Relaxed structures from a DFT study of an ordered alloy with Pb on 1 of 16 Si sites in Si (Fd-3m); neutral Si15Pb cell of symmetry F-43m, in tension along [111]

They can include metastable forms, forms that only their symmetry keeps from distorting, and reference structures, such as a clean host or a free molecule. Many lattices were held, and may come from another functional.

The crystal with its guest (Si15Pb), relaxed in r2SCAN with its tensile strain held at 1% and its other strains free:
{"group": "R3m", "cell": {"a": 7.802, "c": 19.335}, "sites": [["Pb", "3a", 0, 0, 0.9992], ["Si", "3a", 0, 0, 0.3756], ["Si", "3a", 0, 0, 0.4998], ["Si", "3a", 0, 0, 0.8672], ["Si", "9b", 0.0002, 0.5001, 0.4996], ["Si", "9b", 0.0205, 0.5102, 0.3779], ["Si", "9b", 0.1669, 0.3339, 0.3334], ["Si", "9b", 0.1671, 0.3343, 0.2085]]}

The crystal with its guest (Si15Pb), relaxed in r2SCAN with its tensile strain held at 2.5% and its other strains free:
{"group": "R3m", "cell": {"a": 7.783, "c": 19.622}, "sites": [["Pb", "3a", 0, 0, 0.9978], ["Si", "3a", 0, 0, 0.3759], ["Si", "3a", 0, 0, 0.4997], ["Si", "3a", 0, 0, 0.8669], ["Si", "9b", 0.0195, 0.5098, 0.3782], ["Si", "9b", 0.1669, 0.3338, 0.8326], ["Si", "9b", 0.1671, 0.3341, 0.3334], ["Si", "9b", 0.1672, 0.3344, 0.209]]}

The crystal with its guest (Si15Pb), relaxed in r2SCAN with its tensile strain held at 5% and its other strains free:
{"group": "R3m", "cell": {"a": 7.755, "c": 20.101}, "sites": [["Pb", "3a", 0, 0, 0.0043], ["Si", "3a", 0, 0, 0.1334], ["Si", "3a", 0, 0, 0.5006], ["Si", "3a", 0, 0, 0.6236], ["Si", "9b", 0.0012, 0.5006, 0.9997], ["Si", "9b", 0.0012, 0.5006, 0.1238], ["Si", "9b", 0.0013, 0.5007, 0.5012], ["Si", "9b", 0.1757, 0.3514, 0.9546]]}

The crystal with its guest (Si15Pb), relaxed in r2SCAN with its tensile strain held at 7.5% and its other strains free:
{"group": "R3m", "cell": {"a": 7.731, "c": 20.579}, "sites": [["Pb", "3a", 0, 0, 0.9942], ["Si", "3a", 0, 0, 0.3767], ["Si", "3a", 0, 0, 0.4994], ["Si", "3a", 0, 0, 0.8664], ["Si", "9b", 0.0172, 0.5086, 0.3791], ["Si", "9b", 0.1673, 0.3346, 0.2097], ["Si", "9b", 0.1674, 0.3347, 0.3338], ["Si", "9b", 0.1677, 0.3353, 0.8318]]}

The crystal with its guest (Si15Pb), relaxed in r2SCAN with its tensile strain held at 10% and its other strains free:
{"group": "R3m", "cell": {"a": 7.711, "c": 21.058}, "sites": [["Pb", "3a", 0, 0, 0.9929], ["Si", "3a", 0, 0, 0.3769], ["Si", "3a", 0, 0, 0.4994], ["Si", "3a", 0, 0, 0.8661], ["Si", "9b", 0.0165, 0.5083, 0.3795], ["Si", "9b", 0.1673, 0.3346, 0.2097], ["Si", "9b", 0.1675, 0.335, 0.3342], ["Si", "9b", 0.1679, 0.3359, 0.8315]]}

The crystal with its guest (Si15Pb), relaxed in r2SCAN with its tensile strain held at 12.5% and its other strains free:
{"group": "R3m", "cell": {"a": 7.696, "c": 21.536}, "sites": [["Pb", "3a", 0, 0, 0.0081], ["Si", "3a", 0, 0, 0.1341], ["Si", "3a", 0, 0, 0.5005], ["Si", "3a", 0, 0, 0.623], ["Si", "9b", 0.0012, 0.5006, 0.1239], ["Si", "9b", 0.0018, 0.5009, 0.9986], ["Si", "9b", 0.003, 0.5015, 0.502], ["Si", "9b", 0.1746, 0.3493, 0.9536]]}

The crystal with its guest (Si15Pb), relaxed in r2SCAN with its tensile strain held at 15% and its other strains free:
{"group": "R3m", "cell": {"a": 7.681, "c": 22.015}, "sites": [["Pb", "3a", 0, 0, 0.9911], ["Si", "3a", 0, 0, 0.3771], ["Si", "3a", 0, 0, 0.4995], ["Si", "3a", 0, 0, 0.8654], ["Si", "9b", 0.0154, 0.5077, 0.38], ["Si", "9b", 0.1671, 0.3343, 0.2088], ["Si", "9b", 0.1677, 0.3354, 0.3357], ["Si", "9b", 0.1685, 0.337, 0.8311]]}

The crystal with its guest (Si15Pb), relaxed in r2SCAN with its tensile strain held at 20% and its other strains free:
{"group": "R3m", "cell": {"a": 7.635, "c": 22.972}, "sites": [["Pb", "3a", 0, 0, 0.0096], ["Si", "3a", 0, 0, 0.1359], ["Si", "3a", 0, 0, 0.5022], ["Si", "3a", 0, 0, 0.6205], ["Si", "9b", 0.001, 0.5005, 0.9938], ["Si", "9b", 0.001, 0.5005, 0.1292], ["Si", "9b", 0.004, 0.502, 0.5035], ["Si", "9b", 0.1747, 0.3495, 0.9507]]}

The crystal with its guest (Si15Pb), relaxed in r2SCAN with its tensile strain held at 18.75% and its other strains free:
{"group": "R3m", "cell": {"a": 7.644, "c": 22.733}, "sites": [["Pb", "3a", 0, 0, 0.0095], ["Si", "3a", 0, 0, 0.1355], ["Si", "3a", 0, 0, 0.5017], ["Si", "3a", 0, 0, 0.6212], ["Si", "9b", 0.0011, 0.5005, 0.1278], ["Si", "9b", 0.0012, 0.5006, 0.995], ["Si", "9b", 0.004, 0.502, 0.5031], ["Si", "9b", 0.1747, 0.3494, 0.9515]]}

The crystal with its guest (Si15Pb), relaxed in r2SCAN with its tensile strain held at 16.5% and its other strains free:
{"group": "R3m", "cell": {"a": 7.666, "c": 22.302}, "sites": [["Pb", "3a", 0, 0, 0.0093], ["Si", "3a", 0, 0, 0.1349], ["Si", "3a", 0, 0, 0.501], ["Si", "3a", 0, 0, 0.6222], ["Si", "9b", 0.0011, 0.5005, 0.1258], ["Si", "9b", 0.0017, 0.5009, 0.9966], ["Si", "9b", 0.0038, 0.5019, 0.5026], ["Si", "9b", 0.1744, 0.3488, 0.9527]]}

The crystal with its guest (Si15Pb), relaxed in r2SCAN with its tensile strain held at 17.5% and its other strains free:
{"group": "R3m", "cell": {"a": 7.659, "c": 22.494}, "sites": [["Pb", "3a", 0, 0, 0.0094], ["Si", "3a", 0, 0, 0.1351], ["Si", "3a", 0, 0, 0.5013], ["Si", "3a", 0, 0, 0.6219], ["Si", "9b", 0.0011, 0.5005, 0.1266], ["Si", "9b", 0.0016, 0.5008, 0.9959], ["Si", "9b", 0.0039, 0.5019, 0.5027], ["Si", "9b", 0.1744, 0.3488, 0.9523]]}

The crystal with its guest (Si15Pb), relaxed in PBEsol with its tensile strain held at 1% and its other strains free:
{"group": "R3m", "cell": {"a": 7.791, "c": 19.313}, "sites": [["Pb", "3a", 0, 0, 0.9991], ["Si", "3a", 0, 0, 0.3756], ["Si", "3a", 0, 0, 0.4998], ["Si", "3a", 0, 0, 0.8669], ["Si", "9b", 0.0208, 0.5104, 0.378], ["Si", "9b", 0.1668, 0.3335, 0.3333], ["Si", "9b", 0.1668, 0.3336, 0.833], ["Si", "9b", 0.1671, 0.3343, 0.2086]]}

The crystal with its guest (Si15Pb), relaxed in PBEsol with its tensile strain held at 2.5% and its other strains free:
{"group": "R3m", "cell": {"a": 7.769, "c": 19.6}, "sites": [["Pb", "3a", 0, 0, 0.0027], ["Si", "3a", 0, 0, 0.1336], ["Si", "3a", 0, 0, 0.5004], ["Si", "3a", 0, 0, 0.624], ["Si", "9b", 0.0005, 0.5002, 0], ["Si", "9b", 0.0012, 0.5006, 0.1241], ["Si", "9b", 0.0013, 0.5006, 0.5007], ["Si", "9b", 0.1765, 0.353, 0.955]]}

The crystal with its guest (Si15Pb), relaxed in PBEsol with its tensile strain held at 5% and its other strains free:
{"group": "R3m", "cell": {"a": 7.734, "c": 20.078}, "sites": [["Pb", "3a", 0, 0, 0.005], ["Si", "3a", 0, 0, 0.1342], ["Si", "3a", 0, 0, 0.5007], ["Si", "3a", 0, 0, 0.6234], ["Si", "9b", 0.0008, 0.5004, 0.9999], ["Si", "9b", 0.0014, 0.5007, 0.1234], ["Si", "9b", 0.0025, 0.5012, 0.5012], ["Si", "9b", 0.1759, 0.3518, 0.9543]]}

The crystal with its guest (Si15Pb), relaxed in PBEsol with its tensile strain held at 7.5% and its other strains free:
{"group": "R3m", "cell": {"a": 7.699, "c": 20.556}, "sites": [["Pb", "3a", 0, 0, 0.0066], ["Si", "3a", 0, 0, 0.1343], ["Si", "3a", 0, 0, 0.5009], ["Si", "3a", 0, 0, 0.6231], ["Si", "9b", 0.001, 0.5005, 0.9999], ["Si", "9b", 0.0014, 0.5007, 0.123], ["Si", "9b", 0.0034, 0.5017, 0.5017], ["Si", "9b", 0.1755, 0.351, 0.9538]]}

The crystal with its guest (Si15Pb), relaxed in PBEsol with its tensile strain held at 10% and its other strains free:
{"group": "R3m", "cell": {"a": 7.672, "c": 21.034}, "sites": [["Pb", "3a", 0, 0, 0.0086], ["Si", "3a", 0, 0, 0.135], ["Si", "3a", 0, 0, 0.5008], ["Si", "3a", 0, 0, 0.6227], ["Si", "9b", 0.0011, 0.5006, 0.9996], ["Si", "9b", 0.0015, 0.5008, 0.1228], ["Si", "9b", 0.0045, 0.5023, 0.502], ["Si", "9b", 0.1751, 0.3501, 0.9532]]}

The crystal with its guest (Si15Pb), relaxed in PBEsol with its tensile strain held at 12.5% and its other strains free:
{"group": "R3m", "cell": {"a": 7.644, "c": 21.512}, "sites": [["Pb", "3a", 0, 0, 0.9906], ["Si", "3a", 0, 0, 0.3776], ["Si", "3a", 0, 0, 0.4991], ["Si", "3a", 0, 0, 0.8649], ["Si", "9b", 0.0169, 0.5084, 0.3806], ["Si", "9b", 0.1672, 0.3344, 0.334], ["Si", "9b", 0.1674, 0.3347, 0.2103], ["Si", "9b", 0.1692, 0.3384, 0.831]]}

The crystal with its guest (Si15Pb), relaxed in PBEsol with its tensile strain held at 15% and its other strains free:
{"group": "R3m", "cell": {"a": 7.619, "c": 21.99}, "sites": [["Pb", "3a", 0, 0, 0.01], ["Si", "3a", 0, 0, 0.1352], ["Si", "3a", 0, 0, 0.501], ["Si", "3a", 0, 0, 0.622], ["Si", "9b", 0.0009, 0.5004, 0.9989], ["Si", "9b", 0.0013, 0.5007, 0.1238], ["Si", "9b", 0.0055, 0.5027, 0.5025], ["Si", "9b", 0.1753, 0.3507, 0.9521]]}

The crystal with its guest (Si15Pb), relaxed in PBEsol with its tensile strain held at 20% and its other strains free:
{"group": "R3m", "cell": {"a": 7.57, "c": 22.946}, "sites": [["Pb", "3a", 0, 0, 0.99], ["Si", "3a", 0, 0, 0.3806], ["Si", "3a", 0, 0, 0.4967], ["Si", "3a", 0, 0, 0.8641], ["Si", "9b", 0.0006, 0.5003, 0.0046], ["Si", "9b", 0.0207, 0.5103, 0.3844], ["Si", "9b", 0.1675, 0.3349, 0.2046], ["Si", "9b", 0.169, 0.3379, 0.8294]]}

The crystal with its guest (Si15Pb), relaxed in PBEsol with its tensile strain held at 18.75% and its other strains free:
{"group": "R3m", "cell": {"a": 7.584, "c": 22.707}, "sites": [["Pb", "3a", 0, 0, 0.01], ["Si", "3a", 0, 0, 0.1356], ["Si", "3a", 0, 0, 0.502], ["Si", "3a", 0, 0, 0.6209], ["Si", "9b", 0.0003, 0.5001, 0.9968], ["Si", "9b", 0.0013, 0.5007, 0.1267], ["Si", "9b", 0.0053, 0.5027, 0.5032], ["Si", "9b", 0.1762, 0.3523, 0.9505]]}

The crystal with its guest (Si15Pb), relaxed in PBEsol with its tensile strain held at 17.5% and its other strains free:
{"group": "R3m", "cell": {"a": 7.596, "c": 22.468}, "sites": [["Pb", "3a", 0, 0, 0.9895], ["Si", "3a", 0, 0, 0.3791], ["Si", "3a", 0, 0, 0.4981], ["Si", "3a", 0, 0, 0.8642], ["Si", "9b", 0.0178, 0.5089, 0.3824], ["Si", "9b", 0.1669, 0.3338, 0.3361], ["Si", "9b", 0.1674, 0.3347, 0.2077], ["Si", "9b", 0.1695, 0.3389, 0.8302]]}

The crystal with its guest (Si15Pb), relaxed in PBEsol with its tensile strain held at 16.69% and its other strains free:
{"group": "R3m", "cell": {"a": 7.603, "c": 22.313}, "sites": [["Pb", "3a", 0, 0, 0.0106], ["Si", "3a", 0, 0, 0.1358], ["Si", "3a", 0, 0, 0.5016], ["Si", "3a", 0, 0, 0.6213], ["Si", "9b", 0.0007, 0.5003, 0.9978], ["Si", "9b", 0.0015, 0.5007, 0.1249], ["Si", "9b", 0.0058, 0.5029, 0.5029], ["Si", "9b", 0.1753, 0.3506, 0.9514]]}

The crystal with its guest (Si15Pb), relaxed in RPBE with its tensile strain held at 1% and its other strains free:
{"group": "R3m", "cell": {"a": 7.894, "c": 19.562}, "sites": [["Pb", "3a", 0, 0, 0.0007], ["Si", "3a", 0, 0, 0.1331], ["Si", "3a", 0, 0, 0.5002], ["Si", "3a", 0, 0, 0.6244], ["Si", "9b", 0.0007, 0.5003, 0.9999], ["Si", "9b", 0.001, 0.5005, 0.1249], ["Si", "9b", 0.1668, 0.3337, 0.8337], ["Si", "9b", 0.1773, 0.3547, 0.9554]]}

The crystal with its guest (Si15Pb), relaxed in RPBE with its tensile strain held at 2.5% and its other strains free:
{"group": "R3m", "cell": {"a": 7.877, "c": 19.853}, "sites": [["Pb", "3a", 0, 0, 0.0021], ["Si", "3a", 0, 0, 0.1333], ["Si", "3a", 0, 0, 0.5004], ["Si", "3a", 0, 0, 0.6241], ["Si", "9b", 0.0002, 0.5001, 0.5007], ["Si", "9b", 0.0009, 0.5005, 0.9999], ["Si", "9b", 0.0011, 0.5006, 0.1244], ["Si", "9b", 0.1769, 0.3538, 0.955]]}

The crystal with its guest (Si15Pb), relaxed in RPBE with its tensile strain held at 5% and its other strains free:
{"group": "R3m", "cell": {"a": 7.849, "c": 20.337}, "sites": [["Pb", "3a", 0, 0, 0.004], ["Si", "3a", 0, 0, 0.1337], ["Si", "3a", 0, 0, 0.5006], ["Si", "3a", 0, 0, 0.6237], ["Si", "9b", 0.0011, 0.5005, 0.5012], ["Si", "9b", 0.0012, 0.5006, 0.1239], ["Si", "9b", 0.0013, 0.5006, 0.9997], ["Si", "9b", 0.1763, 0.3525, 0.9545]]}

The crystal with its guest (Si15Pb), relaxed in RPBE with its tensile strain held at 7.5% and its other strains free:
{"group": "R3m", "cell": {"a": 7.828, "c": 20.821}, "sites": [["Pb", "3a", 0, 0, 0.0054], ["Si", "3a", 0, 0, 0.1337], ["Si", "3a", 0, 0, 0.5006], ["Si", "3a", 0, 0, 0.6234], ["Si", "9b", 0.0012, 0.5006, 0.1238], ["Si", "9b", 0.0015, 0.5008, 0.9995], ["Si", "9b", 0.0015, 0.5008, 0.5016], ["Si", "9b", 0.1759, 0.3518, 0.9542]]}

The crystal with its guest (Si15Pb), relaxed in RPBE with its tensile strain held at 10% and its other strains free:
{"group": "R3m", "cell": {"a": 7.81, "c": 21.305}, "sites": [["Pb", "3a", 0, 0, 0.9935], ["Si", "3a", 0, 0, 0.3768], ["Si", "3a", 0, 0, 0.4993], ["Si", "3a", 0, 0, 0.866], ["Si", "9b", 0.0178, 0.5089, 0.3795], ["Si", "9b", 0.1673, 0.3346, 0.2095], ["Si", "9b", 0.1675, 0.3351, 0.3343], ["Si", "9b", 0.1677, 0.3355, 0.8315]]}

The crystal with its guest (Si15Pb), relaxed in RPBE with its tensile strain held at 12.5% and its other strains free:
{"group": "R3m", "cell": {"a": 7.792, "c": 21.789}, "sites": [["Pb", "3a", 0, 0, 0.0075], ["Si", "3a", 0, 0, 0.1344], ["Si", "3a", 0, 0, 0.5007], ["Si", "3a", 0, 0, 0.623], ["Si", "9b", 0.0013, 0.5006, 0.1242], ["Si", "9b", 0.0018, 0.5009, 0.9984], ["Si", "9b", 0.0028, 0.5014, 0.5021], ["Si", "9b", 0.1755, 0.351, 0.9534]]}

The crystal with its guest (Si15Pb), relaxed in RPBE with its tensile strain held at 17.5% and its other strains free:
{"group": "R3m", "cell": {"a": 7.748, "c": 22.758}, "sites": [["Pb", "3a", 0, 0, 0.9911], ["Si", "3a", 0, 0, 0.3784], ["Si", "3a", 0, 0, 0.4985], ["Si", "3a", 0, 0, 0.8645], ["Si", "9b", 0.0184, 0.5092, 0.3818], ["Si", "9b", 0.1672, 0.3344, 0.3375], ["Si", "9b", 0.1672, 0.3345, 0.2061], ["Si", "9b", 0.1684, 0.3369, 0.8305]]}

The crystal with its guest (Si15Pb), relaxed in RPBE with its tensile strain held at 20% and its other strains free:
{"group": "R3m", "cell": {"a": 7.735, "c": 23.242}, "sites": [["Pb", "3a", 0, 0, 0.0089], ["Si", "3a", 0, 0, 0.1366], ["Si", "3a", 0, 0, 0.5033], ["Si", "3a", 0, 0, 0.6194], ["Si", "9b", 0.0003, 0.5001, 0.9927], ["Si", "9b", 0.0011, 0.5005, 0.1309], ["Si", "9b", 0.003, 0.5015, 0.5041], ["Si", "9b", 0.1765, 0.3529, 0.9495]]}

The crystal with its guest (Si15Pb), relaxed in RPBE with its tensile strain held at 15% and its other strains free:
{"group": "R3m", "cell": {"a": 7.772, "c": 22.274}, "sites": [["Pb", "3a", 0, 0, 0.9918], ["Si", "3a", 0, 0, 0.3776], ["Si", "3a", 0, 0, 0.499], ["Si", "3a", 0, 0, 0.8652], ["Si", "9b", 0.0179, 0.509, 0.3807], ["Si", "9b", 0.1673, 0.3345, 0.2078], ["Si", "9b", 0.1674, 0.3349, 0.3361], ["Si", "9b", 0.1682, 0.3365, 0.8309]]}
